Relaxed surfaces of Th2Zn2Te (R-3m)

Miller indices refer to the conventional cell with roughly a = 4.4 Å, c = 23.7 Å. A slab's termination, or an adsorbate's site, needn't be the most stable one. Unless it was free, the lattice is the bulk crystal's, which may come from another functional.

A (0001) slab with O added as an adsorbate (1 O, 4 Te, 8 Th and 8 Zn atoms), relaxed in RPBE with the first 14 atoms held:
21
Lattice="4.3971 7.6159 0 -4.3971 7.6159 0 0 0 23.5752" pbc="T T F"
Te 0 7.556 6.597
Te 0 15.172 6.597
Th -2.199 8.76 8.561
Th 2.199 8.76 8.561
Th 0 5.186 8.665
Th 0 12.801 8.665
Zn 0 2.536 10.192
Zn 0 10.152 10.192
Zn -2.199 6.351 10.444
Zn 2.199 6.351 10.444
Zn -2.199 11.419 10.631
Zn 2.199 11.419 10.631
Zn 0 0.002 10.883
Zn 0 7.618 10.883
Th -2.199 8.994 12.481
Th 0.294 5.126 12.607
Th -0.295 12.74 12.609
Th 2.199 8.575 12.761
O 2.2 6.285 13.308
Te -0.017 2.577 14.452
Te 0.02 10.193 14.452

A (0001) slab (4 Te, 8 Th and 8 Zn atoms), relaxed in RPBE with the first 14 atoms held:
20
Lattice="4.3971 7.6159 0 -4.3971 7.6159 0 0 0 23.5752" pbc="T T F"
Te 0 7.556 6.597
Te 0 15.172 6.597
Th -2.199 8.76 8.561
Th 2.199 8.76 8.561
Th 0 5.186 8.665
Th 0 12.801 8.665
Zn 0 2.536 10.192
Zn 0 10.152 10.192
Zn -2.199 6.351 10.444
Zn 2.199 6.351 10.444
Zn -2.199 11.419 10.631
Zn 2.199 11.419 10.631
Zn 0 0.002 10.883
Zn 0 7.618 10.883
Th 0.001 4.965 12.409
Th -0.002 12.581 12.408
Th -2.199 9.015 12.509
Th 2.199 9.016 12.509
Te -0.004 2.598 14.478
Te 0.001 10.211 14.477

A (01-15) slab with O added as an adsorbate (1 O, 6 Te, 12 Th and 12 Zn atoms), relaxed in RPBE with the first 16 atoms held:
31
Lattice="8.7941 0 0 2.1985 10.1767 0 0 0 22.4118" pbc="T T F"
Te 4.398 8.07 6.421
Te 8.795 8.07 6.421
Zn 4.397 3.553 6.863
Zn 8.794 3.553 6.863
Th 2.199 5.717 6.981
Th 6.596 5.717 6.981
Th 4.397 0.144 7.416
Th 8.794 0.144 7.416
Zn 2.199 2.531 7.592
Zn 6.596 2.531 7.592
Zn 2.199 0.826 9.474
Zn 6.596 0.826 9.474
Te 2.199 5.427 9.956
Te 6.596 5.427 9.956
Th 4.397 3.023 10.085
Th 8.794 3.023 10.085
Th 4.404 7.827 9.787
Th 8.79 7.832 9.846
Zn 2.207 10.024 10.406
Zn 6.587 10.038 10.436
Zn 2.15 8.385 12.32
Zn 6.658 8.404 12.332
Th 2.143 0.644 12.482
Th 6.645 0.587 12.46
Th 2.487 5.275 13.025
Th 6.326 5.281 13.029
Zn 8.8 7.256 13.037
Zn 4.404 7.876 13.182
Te 8.788 3.048 13.388
Te 4.417 2.615 13.516
O 4.405 5.878 13.956
